Relaxed structures from a DFT study of these cases:
- bis(ethylcyclopentadienyl)ruthenium adsorbed on a full inhibitor layer of (diethylamino)trimethylsilane (bound by SiMe3(NEt2) + H* → SiC3H9* + C4H11N; 0.7 per nm²) on methylated amorphous SiO2 (a model of SiOCH), with 2.8 Si-CH3 and 1.4 OH per nm²
- the reaction O-H* + Ru(EtCp)2 → O-Ru(EtCp)* + EtCpH (Ru(EtCp)2 = bis(ethylcyclopentadienyl)ruthenium) at a full inhibitor layer of (diethylamino)trimethylsilane (bound by SiMe3(NEt2) + H* → SiC3H9* + C4H11N; 0.7 per nm²) on methylated amorphous SiO2 (a model of SiOCH), with 2.8 Si-CH3 and 1.4 OH per nm²
- the reaction O-[C3H9Si]* + Ru(EtCp)2 → O-Ru(EtCp)* + [C3H9Si]EtCp (Ru(EtCp)2 = bis(ethylcyclopentadienyl)ruthenium) at a full inhibitor layer of (diethylamino)trimethylsilane (bound by SiMe3(NEt2) + H* → SiC3H9* + C4H11N; 0.7 per nm²) on methylated amorphous SiO2 (a model of SiOCH), with 2.8 Si-CH3 and 1.4 OH per nm²

They can include metastable forms and reference structures, such as a clean host or a free molecule. Learned potentials proposed many of the starting structures, and made any amorphous part.

A slab (C21H46O56RuSi30), relaxed in r2SCAN+rVV10 with the first 34 atoms held:
154
Lattice="12.0481 0 0 -0.1842 12.0409 0 0 0 30" pbc="T T F"
H 6.495 8.504 6
H 1.397 2.37 6.221
H 5.891 4.253 6.189
H 11.44 11.547 6.236
O 0.269 11.591 6.618
O 0.771 2.226 6.933
O 8.161 3.645 7.092
H 10.633 4.226 7.212
Si 6.606 3.958 7.436
Si 6.571 8.685 7.449
Si 0.771 0.764 7.654
O 7.192 10.182 7.744
H 2.94 4.14 7.884
Si 9.444 3.98 8.027
O 5.941 2.668 8.148
O 7.549 7.546 8.092
O 5.076 8.57 8.086
O 2.237 0.405 8.21
O 6.488 5.182 8.481
O 9.145 0.083 8.704
O 11.695 0.874 8.784
O 9.067 5.368 8.81
O 3.884 10.753 8.875
O 9.703 2.679 8.951
Si 7.654 6.183 8.968
Si 7.948 10.878 9.001
Si 3.326 0.06 9.346
Si 10.2 1.178 9.301
Si 4.285 9.267 9.312
O 8.806 9.659 9.647
O 2.968 8.441 9.835
O 6.863 11.426 10.101
O 5.329 9.28 10.562
O 2.308 11.819 10.685
Si 3.022 4.297 9.329
O 3.031 5.892 9.462
O 4.474 1.162 9.662
Si 5.37 2.511 9.672
O 4.387 3.741 9.992
O 1.805 3.602 10.147
O 7.297 6.466 10.512
Si 2.853 7.021 10.572
O 6.535 2.621 10.818
O 10.324 1.085 10.903
Si 9.196 9.475 11.213
O 1.402 6.788 11.26
O 11.725 3.261 11.531
O 10.676 10.02 11.475
O 4.128 7.035 11.588
Si 1.296 3.316 11.66
O 9.013 7.962 11.719
Si 7.091 11.467 11.717
Si 10.466 2.333 11.922
O 9.04 3.155 11.865
Si 4.968 8.402 11.92
Si 7.581 2.409 12.043
Si 7.668 7.085 11.951
Si 1.997 0.297 12.129
O 7.94 0.843 12.065
O 8.168 10.344 12.098
O 1.964 1.931 12.212
O 0.305 11.837 12.319
O 6.406 7.961 12.519
O 1.678 4.58 12.634
Si 1.145 6.126 12.722
Si 11.426 10.61 12.776
O 5.862 11.278 12.751
O 3.98 9.254 12.873
O 7.992 5.943 13.019
O 11.683 6.139 13.314
O 0.274 9.368 13.289
O 2.719 11.616 13.263
O 10.761 1.824 13.411
O 7.087 2.75 13.551
H 9.246 3.884 13.734
O 1.917 7.178 13.71
O 10.39 11.239 13.868
Si 3.346 10.283 13.956
Si 1.127 8.478 14.339
Si 5.958 11.253 14.418
Si 10.34 0.701 14.496
O 9.198 4.279 14.614
Si 8.5 5.76 14.559
H 7.032 9.104 14.697
H 8.258 10.365 14.758
O 8.792 0.998 14.851
Si 7.399 1.86 14.923
Si 11.284 6.471 14.897
O 9.701 6.817 14.918
O 2.262 9.491 14.882
O 6.238 0.729 14.952
H 2.826 4.083 15.035
O 4.514 10.733 14.953
C 7.245 10.111 15.059
H 4.501 3.605 15.275
O 0.049 7.838 15.362
H 11.719 4.125 15.496
H 6.229 5.475 15.456
H 3.205 2.443 15.557
H 3.011 6.473 15.631
C 3.488 3.491 15.67
C 7.123 6.038 15.726
H 6.854 7.095 15.716
O 11.28 0.873 15.775
C 11.804 5.089 16.001
H 7.189 10.098 16.151
H 0.786 5.242 16.332
C 7.294 2.772 16.513
C 3.626 6.473 16.517
H 6.433 3.438 16.561
H 4.367 8.587 16.591
H 8.196 3.344 16.718
H 11.122 9.919 16.712
H 1.703 11.608 16.728
H 7.389 5.786 16.753
H 11.172 5.049 16.891
C 4.361 7.593 17.015
C 3.4 3.933 17.131
Si 11.625 0.279 17.283
H 1.846 1.246 17.276
H 7.17 2.018 17.295
H 9.621 10.648 17.281
C 1.429 0.25 17.447
C 3.89 5.338 17.352
C 10.702 10.619 17.44
H 2.363 3.833 17.468
H 3.985 3.258 17.763
H 0.111 7.151 17.891
C 5.084 7.16 18.169
H 9.782 1.489 18.408
H 11.249 2.469 18.354
C 4.793 5.776 18.375
H 10.878 10.201 18.435
H 1.549 11.974 18.448
C 10.87 1.456 18.512
Ru 2.959 6.946 18.545
H 1.42 9.42 18.462
C 0.807 7.281 18.705
H 0.495 4.485 18.763
H 5.745 7.768 18.77
C 1.498 8.494 19.01
H 5.194 5.152 19.161
H 11.1 1.169 19.54
C 1.197 6.281 19.654
C 0.657 4.893 19.764
H 10.632 5.462 20.07
H 1.403 4.253 20.243
C 2.316 8.256 20.157
H 11.014 3.828 20.629
C 11.395 4.848 20.554
C 2.13 6.895 20.553
H 2.962 8.974 20.637
H 2.605 6.405 21.39
H 11.538 5.236 21.564

A slab (C21H46O56RuSi30), relaxed in r2SCAN+rVV10 with the first 34 atoms held:
154
Lattice="12.0481 0 0 -0.1842 12.0409 0 0 0 30" pbc="T T F"
H 6.495 8.504 6
H 1.397 2.37 6.221
H 5.891 4.253 6.189
H 11.44 11.547 6.236
O 0.269 11.591 6.618
O 0.771 2.226 6.933
O 8.161 3.645 7.092
H 10.633 4.226 7.212
Si 6.606 3.958 7.436
Si 6.571 8.685 7.449
Si 0.771 0.764 7.654
O 7.192 10.182 7.744
H 2.94 4.14 7.884
Si 9.444 3.98 8.027
O 5.941 2.668 8.148
O 7.549 7.546 8.092
O 5.076 8.57 8.086
O 2.237 0.405 8.21
O 6.488 5.182 8.481
O 9.145 0.083 8.704
O 11.695 0.874 8.784
O 9.067 5.368 8.81
O 3.884 10.753 8.875
O 9.703 2.679 8.951
Si 7.654 6.183 8.968
Si 7.948 10.878 9.001
Si 3.326 0.06 9.346
Si 10.2 1.178 9.301
Si 4.285 9.267 9.312
O 8.806 9.659 9.647
O 2.968 8.441 9.835
O 6.863 11.426 10.101
O 5.329 9.28 10.562
O 2.308 11.819 10.685
Si 3.02 4.296 9.331
O 3.02 5.891 9.47
O 4.474 1.163 9.663
Si 5.371 2.512 9.672
O 4.388 3.744 9.992
O 1.807 3.595 10.151
O 7.29 6.467 10.51
Si 2.853 7.023 10.579
O 6.538 2.625 10.816
O 10.329 1.084 10.902
Si 9.197 9.471 11.212
O 1.411 6.793 11.286
O 11.728 3.259 11.539
O 10.683 9.999 11.473
O 4.132 7.037 11.588
Si 1.298 3.312 11.664
O 9.008 7.958 11.716
Si 7.095 11.466 11.716
Si 10.473 2.326 11.93
O 9.048 3.152 11.875
Si 7.658 7.089 11.947
Si 4.964 8.408 11.921
Si 7.587 2.406 12.039
Si 1.997 0.289 12.13
O 7.948 0.843 12.051
O 8.173 10.345 12.097
O 1.96 1.924 12.217
O 0.307 11.821 12.312
O 6.403 7.973 12.518
O 1.684 4.571 12.642
Si 1.158 6.12 12.745
Si 11.44 10.586 12.771
O 5.865 11.287 12.751
O 3.976 9.257 12.875
O 7.964 5.949 13.021
O 11.693 6.141 13.328
O 0.294 9.346 13.28
O 2.714 11.61 13.268
O 10.781 1.805 13.415
O 7.093 2.737 13.549
H 9.218 3.919 13.731
O 1.935 7.158 13.745
O 10.408 11.212 13.867
Si 3.344 10.282 13.966
Si 1.136 8.465 14.348
Si 5.957 11.252 14.418
Si 10.352 0.674 14.49
O 9.18 4.313 14.613
Si 8.482 5.793 14.561
H 7.026 9.1 14.637
O 8.796 0.959 14.817
H 8.254 10.353 14.762
Si 7.419 1.842 14.914
Si 11.264 6.485 14.899
O 9.684 6.859 14.889
O 2.266 9.483 14.895
O 6.246 0.724 14.965
H 4 4.194 14.956
C 7.236 10.092 15.04
O 4.514 10.738 14.954
H 2.128 2.543 15.083
H 2.491 4.984 15.317
O 0.053 7.836 15.375
H 11.717 4.141 15.474
H 6.22 5.502 15.466
C 3.229 4.295 15.733
C 7.107 6.076 15.737
H 6.83 7.133 15.722
O 11.267 0.841 15.791
C 2.597 2.935 15.988
C 11.706 5.088 16.016
H 7.164 10.037 16.129
H 3.342 2.204 16.314
C 7.373 2.773 16.489
H 6.576 3.514 16.509
H 0.635 5.25 16.476
H 3.408 7.098 16.602
H 8.318 3.272 16.689
H 10.657 9.898 16.702
H 1.835 3.015 16.767
H 10.968 4.993 16.815
H 7.372 5.825 16.765
C 3.849 4.932 16.936
H 1.437 11.279 16.926
H 9.223 10.836 17.128
C 3.893 6.339 17.2
Si 11.421 0.205 17.318
H 7.174 2.054 17.288
C 10.269 10.655 17.39
H 1.73 0.883 17.561
C 0.999 11.983 17.638
C 4.647 4.291 17.939
H 4.812 3.229 18.029
H -0.086 6.904 18.02
H 1.974 8.338 18.176
H 9.635 1.587 18.327
C 4.723 6.566 18.34
H 0.48 9.273 18.31
H 11.19 2.417 18.396
H 10.284 10.23 18.397
C 10.704 1.446 18.506
H 0.323 4.304 18.522
H 1.163 11.582 18.642
C 5.197 5.297 18.795
H 4.957 7.526 18.776
C 1.095 8.517 18.797
Ru 3.039 5.336 18.954
C 0.305 7.229 18.986
C 0.969 4.717 19.279
H 10.83 1.129 19.544
H 5.847 5.127 19.64
C 1.09 6.11 19.594
H 11.478 7.427 19.619
H 1.437 8.924 19.751
H 1.95 2.9 20.149
C 1.825 3.973 20.144
C 2.031 6.213 20.669
C 2.482 4.901 21.008
H 2.345 7.128 21.148
H 3.197 4.655 21.778

A slab (C21H46O56RuSi30), relaxed in r2SCAN+rVV10 with the first 34 atoms held:
154
Lattice="12.0481 0 0 -0.1842 12.0409 0 0 0 30" pbc="T T F"
H 6.495 8.504 6
H 1.397 2.37 6.221
H 5.891 4.253 6.189
H 11.44 11.547 6.235
O 0.269 11.591 6.618
O 0.771 2.226 6.933
O 8.161 3.645 7.092
H 10.633 4.226 7.212
Si 6.606 3.958 7.436
Si 6.571 8.685 7.449
Si 0.771 0.764 7.654
O 7.192 10.182 7.744
H 2.94 4.14 7.884
Si 9.444 3.98 8.027
O 5.941 2.668 8.148
O 7.549 7.546 8.092
O 5.076 8.57 8.086
O 2.237 0.405 8.21
O 6.488 5.182 8.481
O 9.145 0.083 8.704
O 11.695 0.874 8.784
O 9.067 5.368 8.81
O 3.884 10.753 8.875
O 9.703 2.679 8.951
Si 7.654 6.183 8.968
Si 7.948 10.878 9.001
Si 3.326 0.06 9.346
Si 10.2 1.178 9.301
Si 4.285 9.267 9.312
O 8.806 9.659 9.647
O 2.968 8.441 9.835
O 6.863 11.426 10.101
O 5.329 9.28 10.562
O 2.308 11.819 10.685
Si 3.021 4.297 9.329
O 3.034 5.893 9.462
O 4.476 1.161 9.663
Si 5.37 2.512 9.672
O 4.385 3.74 9.993
O 1.801 3.605 10.145
O 7.298 6.465 10.514
Si 2.854 7.021 10.573
O 6.533 2.625 10.819
O 10.324 1.084 10.902
Si 9.198 9.475 11.213
O 1.402 6.789 11.26
O 11.724 3.263 11.532
O 10.679 10.017 11.473
O 4.127 7.037 11.591
Si 1.295 3.318 11.659
O 9.012 7.963 11.72
Si 7.094 11.468 11.716
Si 10.466 2.333 11.922
O 9.04 3.157 11.864
Si 4.967 8.405 11.921
Si 7.581 2.41 12.043
Si 7.666 7.087 11.952
Si 1.997 0.297 12.128
O 7.94 0.846 12.059
O 8.173 10.348 12.097
O 1.963 1.932 12.211
O 0.305 11.837 12.317
O 6.406 7.967 12.518
O 1.68 4.581 12.634
Si 1.147 6.127 12.723
Si 11.429 10.607 12.774
O 5.867 11.278 12.754
O 3.98 9.258 12.873
O 7.986 5.948 13.025
O 11.684 6.147 13.312
O 0.281 9.366 13.283
O 2.719 11.619 13.265
O 10.761 1.82 13.411
O 7.09 2.749 13.553
H 9.231 3.894 13.73
O 1.921 7.176 13.715
O 10.396 11.234 13.869
Si 3.347 10.287 13.959
Si 1.13 8.479 14.34
Si 5.96 11.254 14.42
Si 10.34 0.695 14.495
O 9.194 4.286 14.612
Si 8.5 5.768 14.563
H 7.016 9.1 14.721
H 8.255 10.35 14.745
O 8.79 0.988 14.843
Si 7.402 1.857 14.923
Si 11.285 6.477 14.894
O 9.702 6.827 14.914
O 2.263 9.493 14.885
O 6.237 0.73 14.954
H 2.936 4.2 14.957
O 4.516 10.735 14.955
C 7.244 10.111 15.064
H 4.59 3.68 15.24
O 0.051 7.842 15.364
H 3.262 2.54 15.45
H 11.666 4.125 15.513
H 6.235 5.5 15.478
C 3.563 3.579 15.598
C 7.138 6.049 15.746
H 3.044 6.577 15.661
O 11.275 0.874 15.776
H 6.879 7.109 15.758
C 11.802 5.094 15.994
H 7.204 10.114 16.156
H 0.801 5.218 16.283
C 7.309 2.771 16.511
C 3.663 6.545 16.543
H 6.463 3.457 16.552
H 8.221 3.325 16.718
H 4.406 8.654 16.692
H 7.412 5.778 16.766
H 11.158 9.944 16.783
H 1.709 11.663 16.757
H 11.206 5.095 16.91
C 3.434 3.987 17.065
C 4.401 7.645 17.08
Si 11.626 0.322 17.297
H 1.84 1.313 17.27
H 7.164 2.025 17.297
C 3.928 5.381 17.336
H 9.646 10.661 17.341
H 2.386 3.887 17.367
C 1.429 0.318 17.462
C 10.729 10.655 17.495
H 3.991 3.289 17.698
H 0.163 7.125 17.923
C 5.126 7.171 18.216
H 11.217 2.529 18.325
H 9.763 1.531 18.384
C 4.833 5.781 18.373
H 1.737 0.024 18.469
C 10.85 1.514 18.498
H 10.916 10.264 18.499
Ru 3 6.943 18.584
H 1.438 9.399 18.553
H 0.532 4.502 18.686
C 0.85 7.247 18.745
H 5.786 7.755 18.839
H 5.234 5.128 19.135
C 1.522 8.461 19.082
H 11.072 1.249 19.534
C 0.736 4.823 19.711
C 1.244 6.23 19.675
H 2.666 3.868 19.902
H 11.816 4.804 20.228
C 2.338 8.206 20.226
H 1.299 2.817 20.304
C 1.684 3.836 20.378
C 2.168 6.835 20.59
H 2.975 8.92 20.725
H 1.817 4.063 21.436
H 2.656 6.34 21.415

A slab (C7H28O56Si30), relaxed in r2SCAN+rVV10 with the first 34 atoms held:
121
Lattice="12.0481 0 0 -0.1842 12.0409 0 0 0 27.5" pbc="T T F"
H 6.495 8.504 6
H 1.397 2.37 6.221
H 5.891 4.253 6.189
H 11.44 11.547 6.235
O 0.269 11.591 6.618
O 0.771 2.226 6.933
O 8.161 3.645 7.092
H 10.633 4.226 7.212
Si 6.606 3.958 7.436
Si 6.571 8.685 7.449
Si 0.771 0.764 7.654
O 7.192 10.182 7.743
H 2.94 4.14 7.884
Si 9.444 3.98 8.027
O 5.941 2.668 8.148
O 7.549 7.546 8.092
O 5.076 8.57 8.086
O 2.237 0.405 8.21
O 6.488 5.182 8.481
O 9.145 0.083 8.704
O 11.695 0.874 8.784
O 9.067 5.368 8.81
O 3.884 10.753 8.875
O 9.703 2.679 8.951
Si 7.654 6.183 8.968
Si 7.948 10.878 9
Si 3.326 0.06 9.347
Si 10.2 1.178 9.301
Si 4.285 9.267 9.312
O 8.806 9.659 9.647
O 2.968 8.441 9.835
O 6.863 11.426 10.101
O 5.329 9.28 10.562
O 2.308 11.819 10.685
Si 3.017 4.298 9.331
O 3.01 5.893 9.47
O 4.472 1.164 9.662
Si 5.367 2.514 9.67
O 4.386 3.747 9.99
O 1.805 3.597 10.15
O 7.305 6.461 10.517
Si 2.847 7.024 10.581
O 6.534 2.623 10.815
O 10.325 1.088 10.903
Si 9.202 9.48 11.212
O 1.405 6.795 11.292
O 11.726 3.267 11.532
O 10.681 10.024 11.475
O 4.132 7.034 11.585
Si 1.297 3.317 11.664
O 9.018 7.966 11.719
Si 7.094 11.466 11.715
Si 10.467 2.338 11.922
O 9.039 3.158 11.867
Si 4.967 8.402 11.918
Si 7.581 2.409 12.039
Si 7.674 7.09 11.951
Si 2.003 0.295 12.132
O 7.939 0.844 12.064
O 8.175 10.348 12.097
O 1.962 1.929 12.213
O 0.315 11.829 12.331
O 6.407 7.963 12.516
O 1.684 4.575 12.643
O 5.864 11.271 12.745
Si 1.156 6.121 12.754
Si 11.431 10.604 12.781
O 3.977 9.251 12.869
O 8.003 5.965 13.038
O 0.268 9.353 13.291
O 2.735 11.619 13.261
O 10.766 1.825 13.409
O 11.697 6.127 13.363
O 7.084 2.75 13.546
O 1.929 7.17 13.743
H 9.214 3.89 13.752
O 10.396 11.24 13.872
Si 3.353 10.284 13.956
Si 1.133 8.478 14.347
Si 5.966 11.241 14.411
Si 10.344 0.704 14.494
O 9.171 4.284 14.633
Si 8.502 5.777 14.578
H 7.087 9.11 14.624
O 8.797 1.008 14.85
H 8.277 10.396 14.77
O 6.245 0.716 14.943
Si 7.396 1.855 14.915
Si 11.3 6.481 14.943
O 2.263 9.5 14.879
O 4.528 10.718 14.95
O 9.71 6.813 14.962
C 7.265 10.104 15.037
H 6.231 5.467 15.436
O 0.062 7.856 15.389
C 7.099 6.058 15.73
H 6.814 7.111 15.698
O 11.277 0.883 15.778
H 11.439 4.163 15.755
H 0.874 5.077 16.098
C 11.83 5.129 16.072
H 7.187 10.042 16.125
C 7.254 2.766 16.501
H 6.346 3.367 16.539
H 8.112 3.401 16.702
H 7.355 5.816 16.762
H 10.439 10.064 16.825
H 1.331 11.052 16.768
H 11.487 5.326 17.09
H 1.906 0.667 17.232
Si 11.514 0.289 17.308
H 7.179 2.013 17.29
H 9.164 11.141 17.405
C 10.212 10.858 17.541
C 1.071 11.859 17.457
H 11.711 2.53 18.328
H 10.037 1.972 18.358
C 11.075 1.657 18.492
H 10.312 10.438 18.545
H 1.305 11.518 18.468
H 11.198 1.343 19.53

A slab (C7H28O56Si30), relaxed in r2SCAN+rVV10 with the first 34 atoms held:
121
Lattice="12.0481 0 0 -0.1842 12.0409 0 0 0 27.5" pbc="T T F"
H 6.495 8.504 6
H 1.397 2.37 6.221
H 5.891 4.253 6.189
H 11.44 11.547 6.235
O 0.269 11.591 6.618
O 0.771 2.226 6.933
O 8.161 3.645 7.092
H 10.633 4.226 7.212
Si 6.606 3.958 7.436
Si 6.571 8.685 7.449
Si 0.771 0.764 7.654
O 7.192 10.182 7.743
H 2.94 4.14 7.884
Si 9.444 3.98 8.027
O 5.941 2.668 8.148
O 7.549 7.546 8.092
O 5.076 8.57 8.086
O 2.237 0.405 8.21
O 6.488 5.182 8.481
O 9.145 0.083 8.704
O 11.695 0.874 8.784
O 9.067 5.368 8.81
O 3.884 10.753 8.875
O 9.703 2.679 8.951
Si 7.654 6.183 8.968
Si 7.948 10.878 9
Si 3.326 0.06 9.347
Si 10.2 1.178 9.301
Si 4.285 9.267 9.312
O 8.806 9.659 9.647
O 2.968 8.441 9.835
O 6.863 11.426 10.101
O 5.329 9.28 10.562
O 2.308 11.819 10.685
Si 3.018 4.298 9.33
O 3.013 5.893 9.469
O 4.473 1.164 9.662
Si 5.367 2.514 9.67
O 4.386 3.746 9.99
O 1.805 3.598 10.15
O 7.306 6.461 10.517
Si 2.848 7.024 10.58
O 6.534 2.622 10.814
O 10.326 1.089 10.903
Si 9.202 9.48 11.212
O 1.406 6.793 11.289
O 11.726 3.268 11.534
O 10.682 10.025 11.475
O 4.132 7.033 11.585
Si 1.297 3.317 11.664
O 9.019 7.966 11.718
Si 7.094 11.467 11.715
Si 10.467 2.34 11.922
O 9.038 3.159 11.865
Si 4.968 8.401 11.918
Si 7.58 2.409 12.038
Si 7.675 7.091 11.952
Si 2.004 0.295 12.132
O 7.939 0.844 12.065
O 8.175 10.347 12.096
O 1.961 1.929 12.213
O 0.316 11.827 12.335
O 6.408 7.963 12.516
O 1.687 4.575 12.643
O 5.864 11.27 12.744
Si 1.158 6.121 12.752
Si 11.428 10.605 12.783
O 3.977 9.251 12.868
O 8.005 5.966 13.038
O 0.259 9.353 13.3
O 2.737 11.62 13.26
O 10.762 1.828 13.41
O 11.7 6.126 13.361
O 7.082 2.752 13.544
O 1.932 7.174 13.737
H 9.209 3.888 13.756
O 10.389 11.243 13.869
Si 3.354 10.283 13.955
Si 1.134 8.477 14.348
Si 5.965 11.244 14.41
Si 10.338 0.706 14.494
O 9.165 4.283 14.636
Si 8.503 5.778 14.58
H 7.089 9.115 14.638
H 8.278 10.403 14.77
O 6.24 0.72 14.94
O 8.792 1.011 14.851
Si 7.391 1.859 14.914
Si 11.305 6.474 14.942
O 2.262 9.502 14.879
O 4.529 10.717 14.95
O 9.716 6.81 14.963
C 7.266 10.113 15.041
H 6.234 5.474 15.443
O 0.069 7.845 15.392
H 11.442 4.153 15.742
C 7.101 6.068 15.73
H 6.815 7.121 15.687
O 11.27 0.881 15.779
H 0.877 5.064 16.09
C 11.834 5.117 16.065
H 7.19 10.061 16.13
C 7.243 2.772 16.499
H 6.349 3.393 16.521
H 10.919 9.926 16.633
H 8.112 3.388 16.714
H 1.603 11.405 16.695
H 7.359 5.838 16.764
H 11.49 5.308 17.084
H 1.877 1.044 17.232
Si 11.594 0.237 17.272
H 7.138 2.021 17.286
H 9.485 10.722 17.284
C 1.391 0.083 17.416
C 10.568 10.621 17.399
H 9.833 1.547 18.405
H 11.372 2.41 18.431
H 10.754 10.159 18.372
H 1.499 11.786 18.413
C 10.911 1.425 18.533
H 11.09 1.074 19.552

A slab (C21H46O56RuSi30), relaxed in r2SCAN+rVV10 with the first 34 atoms held:
154
Lattice="12.0481 0 0 -0.1842 12.0409 0 0 0 30" pbc="T T F"
H 6.495 8.504 6
H 1.397 2.37 6.221
H 5.891 4.253 6.189
H 11.44 11.547 6.235
O 0.269 11.591 6.618
O 0.771 2.226 6.933
O 8.161 3.645 7.092
H 10.633 4.226 7.212
Si 6.606 3.958 7.436
Si 6.571 8.685 7.449
Si 0.771 0.764 7.654
O 7.192 10.182 7.744
H 2.94 4.14 7.884
Si 9.444 3.98 8.027
O 5.941 2.668 8.148
O 7.549 7.546 8.092
O 5.076 8.57 8.086
O 2.237 0.405 8.21
O 6.488 5.182 8.481
O 9.145 0.083 8.704
O 11.695 0.874 8.784
O 9.067 5.368 8.81
O 3.884 10.753 8.875
O 9.703 2.679 8.951
Si 7.654 6.183 8.968
Si 7.948 10.878 9.001
Si 3.326 0.06 9.346
Si 10.2 1.178 9.301
Si 4.285 9.267 9.312
O 8.806 9.659 9.647
O 2.968 8.441 9.835
O 6.863 11.426 10.101
O 5.329 9.28 10.562
O 2.308 11.819 10.685
Si 3.025 4.287 9.319
O 3.056 5.884 9.442
O 4.474 1.159 9.664
Si 5.364 2.513 9.658
O 4.38 3.736 9.996
O 1.807 3.561 10.109
Si 2.867 7.012 10.548
O 7.337 6.37 10.56
O 6.552 2.652 10.753
O 10.361 1.104 10.903
O 1.403 6.757 11.202
Si 9.173 9.468 11.214
O 11.757 3.286 11.546
O 10.653 9.992 11.525
Si 1.324 3.293 11.633
O 4.124 7.038 11.585
O 9.001 7.941 11.649
O 9.067 3.205 11.725
Si 7.097 11.504 11.724
Si 10.467 2.384 11.9
Si 7.627 2.475 11.946
Si 4.984 8.394 11.918
O 7.944 0.895 12.003
Si 7.702 7.033 11.999
Si 1.955 0.267 12.114
O 8.152 10.354 12.101
O 1.943 1.897 12.21
O 0.277 11.786 12.326
O 6.414 7.935 12.503
O 1.801 4.551 12.573
Si 1.204 6.073 12.657
Si 11.385 10.587 12.83
O 5.893 11.346 12.806
O 4.035 9.253 12.91
O 2.656 11.559 13.239
O 11.753 5.991 13.259
O 8.069 6.093 13.256
O 10.712 1.871 13.406
O 7.118 2.881 13.425
O 0.17 9.329 13.422
O 1.942 7.158 13.634
H 10.039 8.304 13.938
O 10.375 11.278 13.907
Si 3.303 10.257 13.95
H 8.444 9.007 14.09
H 5.487 6.344 14.292
Si 1.096 8.369 14.35
Si 10.23 0.745 14.46
Si 5.844 11.463 14.466
C 9.152 8.343 14.571
O 8.649 0.974 14.68
Si 7.362 1.987 14.782
Si 8.556 6.602 14.789
O 6.074 0.991 14.882
Si 11.533 6.057 14.904
O 2.237 9.415 14.867
O 4.404 10.866 14.947
O 9.972 5.821 15.179
C 4.876 6.394 15.179
H 8.084 10.668 15.233
O 0.102 7.556 15.361
H 1.984 0.497 15.476
H 0.067 3.754 15.456
H 1.508 4.787 15.538
H 9.454 8.783 15.523
H 6.829 9.441 15.475
C 7.041 10.511 15.474
H 4.504 4.228 15.601
H 4.747 8.593 15.574
O 10.998 0.987 15.844
C 0.44 4.735 15.763
C 4.407 5.261 15.898
O 7.515 6.295 15.919
C 4.527 7.584 15.874
H 8.475 3.636 16.176
H 11.868 10.157 16.221
C 7.565 3.036 16.252
H 1.844 2.012 16.364
H 6.745 3.739 16.389
C 1.738 0.927 16.45
H 6.871 10.875 16.492
H 0.317 4.822 16.845
Si 0.018 0.467 16.987
H 7.645 2.394 17.133
C 3.763 5.764 17.07
C 3.807 7.201 17.052
H 3.416 10.037 17.1
H 2.491 0.571 17.159
Ru 5.841 6.38 17.177
C 11.692 10.664 17.171
H 8.337 8.918 17.445
H 10.68 10.402 17.491
H 2.024 8.1 17.688
H 3.273 5.168 17.826
H 8.817 6.161 17.766
H 0.345 10.253 17.901
C 3.076 8.096 18.001
C 3.583 9.532 18.049
H 4.654 9.572 18.257
H 11.663 2.423 18.441
C 7.831 8.847 18.412
H 7.009 9.568 18.39
H 7.248 4.139 18.55
C 11.611 1.339 18.569
C 7.071 5.199 18.635
C 8.163 6.238 18.635
C 7.283 7.473 18.583
H 3.064 10.095 18.827
H 10.592 1.089 18.874
H 3.084 7.643 18.998
C 5.909 5.743 19.227
C 6.044 7.169 19.188
H 0.234 1.063 19.385
H 9.16 10.244 19.418
H 8.781 6.208 19.547
H 5.318 7.886 19.543
H 9.689 8.564 19.509
C 8.813 9.215 19.529
H 5.07 5.197 19.632
H 8.344 9.119 20.511
